Relaxed crystal structures

HfGe2F8 (P-1), relaxed in r2SCAN+rVV10:
{"group": "P-1", "cell": {"a": 6.434, "b": 5.403, "c": 4.971, "alpha": 93.89, "beta": 107.12, "gamma": 74.38}, "sites": [["Hf", "1a", 0, 0, 0], ["Ge", "2i", 0.3385, 0.3706, 0.7089], ["F", "2i", 0.1297, 0.1471, 0.7433], ["F", "2i", 0.4628, 0.3021, 0.0833], ["F", "2i", 0.9196, 0.348, 0.1729], ["F", "2i", 0.2968, 0.9106, 0.2875]]}

Hf4Ge7MoF32 (Pm), relaxed in r2SCAN+rVV10:
{"group": "Pm", "cell": {"a": 9.573, "b": 7.195, "c": 10.207, "beta": 104.67}, "sites": [["Hf", "1a", 0, 0, 0], ["Hf", "1a", 0.0419, 0, 0.5042], ["Hf", "1b", 0.536, 0.5, 0.0206], ["Hf", "1b", 0.5212, 0.5, 0.4989], ["Mo", "1a", 0.3874, 0, 0.3849], ["Ge", "1a", 0.3763, 0, 0.8812], ["Ge", "1a", 0.6682, 0, 0.1571], ["Ge", "1a", 0.6626, 0, 0.6626], ["Ge", "1b", 0.8962, 0.5, 0.3665], ["Ge", "1b", 0.8657, 0.5, 0.8585], ["Ge", "1b", 0.1507, 0.5, 0.1396], ["Ge", "1b", 0.1791, 0.5, 0.646], ["F", "1a", 0.1637, 0, 0.3629], ["F", "1a", 0.1216, 0, 0.874], ["F", "1a", 0.8629, 0, 0.1299], ["F", "1a", 0.9225, 0, 0.6303], ["F", "1b", 0.6429, 0.5, 0.3729], ["F", "1b", 0.6732, 0.5, 0.8883], ["F", "1b", 0.4151, 0.5, 0.1471], ["F", "1b", 0.3752, 0.5, 0.6189], ["F", "1a", 0.3856, 0, 0.0614], ["F", "1a", 0.4657, 0, 0.6389], ["F", "1a", 0.6147, 0, 0.4643], ["F", "1a", 0.6059, 0, 0.9658], ["F", "1b", 0.9297, 0.5, 0.051], ["F", "1b", 0.9019, 0.5, 0.5448], ["F", "1b", 0.1214, 0.5, 0.4541], ["F", "1b", 0.1542, 0.5, 0.9646], ["F", "2c", 0.1167, 0.1975, 0.1142], ["F", "2c", 0.1753, 0.1996, 0.6033], ["F", "2c", 0.919, 0.1959, 0.3911], ["F", "2c", 0.8697, 0.2007, 0.8988], ["F", "2c", 0.6672, 0.2994, 0.1201], ["F", "2c", 0.6334, 0.3088, 0.6206], ["F", "2c", 0.395, 0.2933, 0.3947], ["F", "2c", 0.4199, 0.3068, 0.9013]]}

Hf3Ge7TcSiF32 (Pm), relaxed in r2SCAN+rVV10:
{"group": "Pm", "cell": {"a": 10.034, "b": 7.194, "c": 9.324, "beta": 106.98}, "sites": [["Hf", "1a", 0, 0, 0], ["Hf", "1a", 0.0473, 0, 0.5872], ["Si", "1b", 0.5637, 0.5, 0.0921], ["Hf", "1b", 0.5088, 0.5, 0.4841], ["Tc", "1a", 0.325, 0, 0.3459], ["Ge", "1a", 0.4043, 0, 0.9483], ["Ge", "1a", 0.7182, 0, 0.2202], ["Ge", "1a", 0.6167, 0, 0.6577], ["Ge", "1b", 0.9007, 0.5, 0.4447], ["Ge", "1b", 0.8255, 0.5, 0.885], ["Ge", "1b", 0.1202, 0.5, 0.1701], ["Ge", "1b", 0.2328, 0.5, 0.7152], ["F", "1a", 0.1297, 0, 0.4201], ["F", "1a", 0.1857, 0, 0.9585], ["F", "1a", 0.8864, 0, 0.1642], ["F", "1a", 0.9611, 0, 0.7624], ["F", "1b", 0.7028, 0.5, 0.46], ["F", "1b", 0.64, 0.5, 0.9483], ["F", "1b", 0.4889, 0.5, 0.2379], ["F", "1b", 0.3976, 0.5, 0.6436], ["F", "1a", 0.4327, 0, 0.1517], ["F", "1a", 0.4249, 0, 0.6194], ["F", "1a", 0.5775, 0, 0.4499], ["F", "1a", 0.6234, 0, 1.0139], ["F", "1b", 0.9144, 0.5, 0.1035], ["F", "1b", 0.953, 0.5, 0.6481], ["F", "1b", 0.1421, 0.5, 0.5127], ["F", "1b", 0.092, 0.5, 0.9681], ["F", "2c", 0.1085, 0.1903, 0.1524], ["F", "2c", 0.1815, 0.1954, 0.6892], ["F", "2c", 0.9056, 0.1896, 0.4827], ["F", "2c", 0.8652, 0.2098, 0.9311], ["F", "2c", 0.676, 0.3322, 0.1805], ["F", "2c", 0.6023, 0.2999, 0.6302], ["F", "2c", 0.3693, 0.3015, 0.3922], ["F", "2c", 0.4503, 0.3339, 1.003]]}

Hf3TiGe7TcF32 (Cm), relaxed in r2SCAN+rVV10:
{"group": "Cm", "cell": {"a": 9.909, "b": 14.426, "c": 9.576, "beta": 106.16}, "sites": [["Ti", "2a", 0.0213, 0, 0.0262], ["Hf", "2a", 0.4939, 0, 0.995], ["Hf", "4b", 0.9941, 0.2471, 0.4878], ["Tc", "2a", 0.3136, 0, 0.3433], ["Ge", "2a", 0.8668, 0, 0.3431], ["Ge", "2a", 0.1521, 0, 0.644], ["Ge", "2a", 0.6306, 0, 0.615], ["Ge", "4b", 0.364, 0.261, 0.8588], ["Ge", "4b", 0.1485, 0.264, 0.1522], ["F", "2a", 0.3786, 0, 0.1367], ["F", "2a", 0.8878, 0, 0.1522], ["F", "2a", 0.138, 0, 0.914], ["F", "2a", 0.6354, 0, 0.891], ["F", "2a", 0.0761, 0, 0.4144], ["F", "2a", 0.5644, 0, 0.4111], ["F", "2a", 0.4372, 0, 0.5985], ["F", "2a", 0.9677, 0, 0.6284], ["F", "4b", 0.3662, 0.2824, 0.6027], ["F", "4b", 0.1158, 0.2734, 0.3443], ["F", "4b", 0.0472, 0.2464, 0.8669], ["F", "4b", 0.4501, 0.2458, 0.0847], ["F", "4b", 0.1249, 0.0865, 0.1618], ["F", "4b", 0.9099, 0.0943, 0.9223], ["F", "4b", 0.6155, 0.0987, 0.1341], ["F", "4b", 0.3846, 0.102, 0.88], ["F", "4b", 0.1315, 0.1508, 0.5895], ["F", "4b", 0.597, 0.1531, 0.6133], ["F", "4b", 0.3599, 0.1576, 0.3754], ["F", "4b", 0.9026, 0.1495, 0.3383]]}

Hf3TiGe7TcF32 (Cm), relaxed in optB88-vdW:
{"group": "Cm", "cell": {"a": 9.835, "b": 14.634, "c": 9.8, "beta": 107.55}, "sites": [["Ti", "2a", 0.0136, 0, 0.018], ["Hf", "2a", 0.4958, 0, 0.9978], ["Hf", "4b", 0.9964, 0.2487, 0.4971], ["Tc", "2a", 0.317, 0, 0.339], ["Ge", "2a", 0.8656, 0, 0.3405], ["Ge", "2a", 0.1518, 0, 0.6432], ["Ge", "2a", 0.6314, 0, 0.626], ["Ge", "4b", 0.364, 0.2574, 0.8581], ["Ge", "4b", 0.1432, 0.2593, 0.1585], ["F", "2a", 0.3803, 0, 0.1367], ["F", "2a", 0.888, 0, 0.1445], ["F", "2a", 0.1276, 0, 0.9038], ["F", "2a", 0.6291, 0, 0.8849], ["F", "2a", 0.0883, 0, 0.414], ["F", "2a", 0.5735, 0, 0.4188], ["F", "2a", 0.4261, 0, 0.5909], ["F", "2a", 0.9536, 0, 0.6034], ["F", "4b", 0.379, 0.2806, 0.624], ["F", "4b", 0.1128, 0.2779, 0.3591], ["F", "4b", 0.063, 0.2494, 0.8988], ["F", "4b", 0.4366, 0.2459, 0.0921], ["F", "4b", 0.1254, 0.0866, 0.1504], ["F", "4b", 0.8995, 0.094, 0.9134], ["F", "4b", 0.6197, 0.0984, 0.1309], ["F", "4b", 0.3787, 0.0999, 0.88], ["F", "4b", 0.1384, 0.1525, 0.5977], ["F", "4b", 0.6033, 0.1543, 0.6289], ["F", "4b", 0.3536, 0.1578, 0.389], ["F", "4b", 0.8982, 0.1512, 0.3522]]}

Hf3TiGe7TcF32 (Cm), relaxed in r2SCAN+rVV10:
{"group": "Cm", "cell": {"a": 9.875, "b": 14.447, "c": 9.434, "beta": 76.27}, "sites": [["Ti", "2a", 0.006, 0, 0.0185], ["Hf", "2a", 0.4939, 0, 0.0064], ["Hf", "4b", 0.7514, 0.2466, 0.4878], ["Tc", "2a", 0.1289, 0, 0.3457], ["Ge", "2a", 0.7016, 0, 0.3435], ["Ge", "2a", 0.8224, 0, 0.671], ["Ge", "2a", 0.3183, 0, 0.6136], ["Ge", "4b", 0.4388, 0.2455, 0.85], ["Ge", "4b", 0.0726, 0.2576, 0.1512], ["F", "2a", 0.307, 0, 0.1374], ["F", "2a", 0.8104, 0, 0.1471], ["F", "2a", 0.1805, 0, 0.9118], ["F", "2a", 0.6919, 0, 0.8882], ["F", "2a", 0.8728, 0, 0.405], ["F", "2a", 0.3536, 0, 0.4112], ["F", "2a", 0.1323, 0, 0.599], ["F", "2a", 0.6551, 0, 0.6278], ["F", "4b", 0.0643, 0.2808, 0.6055], ["F", "4b", 0.9454, 0.2706, 0.3454], ["F", "4b", 0.1168, 0.2552, 0.8677], ["F", "4b", 0.4078, 0.2437, 0.0838], ["F", "4b", 0.0424, 0.0877, 0.1582], ["F", "4b", 0.9482, 0.0932, 0.9151], ["F", "4b", 0.5522, 0.0987, 0.1331], ["F", "4b", 0.4466, 0.1008, 0.8812], ["F", "4b", 0.8333, 0.1514, 0.596], ["F", "4b", 0.2914, 0.1531, 0.6139], ["F", "4b", 0.173, 0.1572, 0.3761], ["F", "4b", 0.7335, 0.1511, 0.3372]]}

Hf3TiGe7TcF32 (P1), relaxed in r2SCAN+rVV10:
{"group": "P1", "cell": {"a": 9.838, "b": 7.831, "c": 9.71, "alpha": 106.3, "beta": 74.15, "gamma": 116.16}, "sites": [["Ti", "1a", -0.0193, -0.0364, 0.024], ["Hf", "1a", 0.462, -0.0185, 0.0249], ["Hf", "1a", 1.0327, 0.5424, 0.4682], ["Hf", "1a", 0.5317, 0.5323, 0.4682], ["Tc", "1a", 0.1341, 0.0691, 0.3828], ["Ge", "1a", 0.7047, 0.0389, 0.3564], ["Ge", "1a", 0.7937, 1.0134, 0.6948], ["Ge", "1a", 0.3293, 1.0376, 0.623], ["Ge", "1a", 0.6932, 0.4835, 0.8409], ["Ge", "1a", 0.2044, 0.4931, 0.8107], ["Ge", "1a", 0.3204, 0.4804, 0.1153], ["Ge", "1a", 0.8328, 0.4725, 0.1206], ["F", "1a", 0.2726, -0.0293, 0.1615], ["F", "1a", 0.7812, -0.053, 0.1549], ["F", "1a", 0.1557, 0.9595, 0.9125], ["F", "1a", 0.6523, 0.9504, 0.8791], ["F", "1a", 0.8517, 0.988, 0.4059], ["F", "1a", 0.3292, 0.9772, 0.425], ["F", "1a", 0.1826, 0.1335, 0.6278], ["F", "1a", 0.6562, 0.0704, 0.6478], ["F", "1a", 0.3542, 0.5685, 0.6133], ["F", "1a", 0.8422, 0.5053, 0.6121], ["F", "1a", 0.2326, 0.5729, 0.3174], ["F", "1a", 0.7256, 0.5322, 0.3243], ["F", "1a", 0.3481, 0.4246, 0.8344], ["F", "1a", 0.8214, 0.3723, 0.8429], ["F", "1a", 0.6787, 0.515, 0.0701], ["F", "1a", 0.1723, 0.5223, 0.0646], ["F", "1a", 0.0799, 0.1365, 0.1759], ["F", "1a", 0.9539, 0.7562, 0.1206], ["F", "1a", -0.028, 0.1412, 0.9491], ["F", "1a", 0.8638, 0.7537, 0.8869], ["F", "1a", 0.6032, 0.1651, 0.1571], ["F", "1a", 0.4555, 0.7538, 0.1018], ["F", "1a", 0.4825, 0.1781, 0.9283], ["F", "1a", 0.3422, 0.7654, 0.8738], ["F", "1a", 0.0713, 0.3349, 0.513], ["F", "1a", 0.6682, 0.7331, 0.6137], ["F", "1a", 0.526, 0.3288, 0.5512], ["F", "1a", 0.1489, 0.7484, 0.6192], ["F", "1a", 0.381, 0.3397, 0.3451], ["F", "1a", 1.0181, 0.7476, 0.3961], ["F", "1a", 0.9088, 0.3404, 0.3235], ["F", "1a", 0.5586, 0.7466, 0.3727]]}

Hf3TiGe7TcF32 (P1), relaxed in r2SCAN+rVV10:
{"group": "P1", "cell": {"a": 9.506, "b": 7.933, "c": 9.736, "alpha": 104.74, "beta": 76.13, "gamma": 117.38}, "sites": [["Ti", "1a", 0.9974, 0.9505, 0.0377], ["Hf", "1a", 0.4231, 0.9825, 0.0166], ["Tc", "1a", 0.0322, 0.5436, 0.469], ["Hf", "1a", 0.5422, 0.5414, 0.4816], ["Hf", "1a", 0.1427, 0.0759, 0.3881], ["Ge", "1a", 0.7166, 0.0395, 0.3447], ["Ge", "1a", 0.7931, 0.076, 0.7302], ["Ge", "1a", 0.3193, 0.0429, 0.6388], ["Ge", "1a", 0.7024, 0.5092, 0.8344], ["Ge", "1a", 0.2011, 0.4909, 0.8077], ["Ge", "1a", 0.3287, 0.5213, 0.1294], ["Ge", "1a", 0.8165, 0.4551, 0.1249], ["F", "1a", 0.2646, 0.9658, 0.2026], ["F", "1a", 0.7895, 0.9584, 0.1523], ["F", "1a", 0.2035, 0.9251, 0.9583], ["F", "1a", 0.6477, 0.9935, 0.8994], ["F", "1a", 0.8707, 0.9898, 0.4007], ["F", "1a", 0.3239, 0.9998, 0.4385], ["F", "1a", 0.1563, 0.1147, 0.614], ["F", "1a", 0.6374, 0.0588, 0.6459], ["F", "1a", 0.35, 0.5615, 0.6057], ["F", "1a", 0.8375, 0.4894, 0.6055], ["F", "1a", 0.2331, 0.6028, 0.3204], ["F", "1a", 0.7197, 0.5091, 0.3263], ["F", "1a", 0.3344, 0.3984, 0.8251], ["F", "1a", 0.8085, 0.3563, 0.835], ["F", "1a", 0.6784, 0.5212, 0.0627], ["F", "1a", 0.1771, 0.5458, 0.0563], ["F", "1a", 0.1054, 0.138, 0.2098], ["F", "1a", 0.949, 0.7435, 0.1443], ["F", "1a", 1.0306, 0.1373, 0.9434], ["F", "1a", 0.8963, 0.735, 0.8765], ["F", "1a", 0.5736, 0.1758, 0.1508], ["F", "1a", 0.457, 0.7873, 0.1091], ["F", "1a", 0.4807, 0.1944, 0.9194], ["F", "1a", 0.3736, 0.747, 0.8549], ["F", "1a", 0.0906, 0.2969, 0.4912], ["F", "1a", 0.6796, 0.7326, 0.6191], ["F", "1a", 0.5178, 0.3263, 0.5658], ["F", "1a", 0.1525, 0.7521, 0.6171], ["F", "1a", 0.3664, 0.3172, 0.3631], ["F", "1a", 0.0183, 0.8057, 0.4132], ["F", "1a", 0.9117, 0.3304, 0.3244], ["F", "1a", 0.5589, 0.7236, 0.3628]]}

Hf2Ge8TaMoF32 (P-1), relaxed in r2SCAN+rVV10:
{"group": "P-1", "cell": {"a": 9.972, "b": 9.612, "c": 9.535, "alpha": 95.49, "beta": 73.76, "gamma": 132.81}, "sites": [["Mo", "1a", 0, 0, 0], ["Hf", "1d", 0.5, 0, 0], ["Ta", "1g", 0, 0.5, 0.5], ["Hf", "1h", 0.5, 0.5, 0.5], ["Ge", "2i", 0.1879, 0.0072, 0.3532], ["Ge", "2i", 0.6648, 0.9718, 0.3364], ["Ge", "2i", 0.1465, 0.4568, 0.8597], ["Ge", "2i", 0.673, 0.5032, 0.8813], ["F", "2i", 0.4038, 0.0953, 0.3798], ["F", "2i", 0.8797, 1.067, 0.3781], ["F", "2i", 0.3749, 0.5545, 0.8925], ["F", "2i", 0.9009, 0.5889, 0.8858], ["F", "2i", 0.7844, -0.022, 0.1355], ["F", "2i", 0.204, 0.2211, 0.0927], ["F", "2i", 0.929, 0.7926, 0.1373], ["F", "2i", 0.311, 0.0111, 0.1392], ["F", "2i", 0.6979, 0.1981, 0.0958], ["F", "2i", 0.4082, 0.7881, 0.1365], ["F", "2i", 0.8202, 0.5114, 0.619], ["F", "2i", 0.1784, 0.6777, 0.6037], ["F", "2i", 0.8992, 0.294, 0.6364], ["F", "2i", 0.2935, 0.4808, 0.6391], ["F", "2i", 0.6842, 0.6985, 0.608], ["F", "2i", 0.4228, 0.2948, 0.636]]}
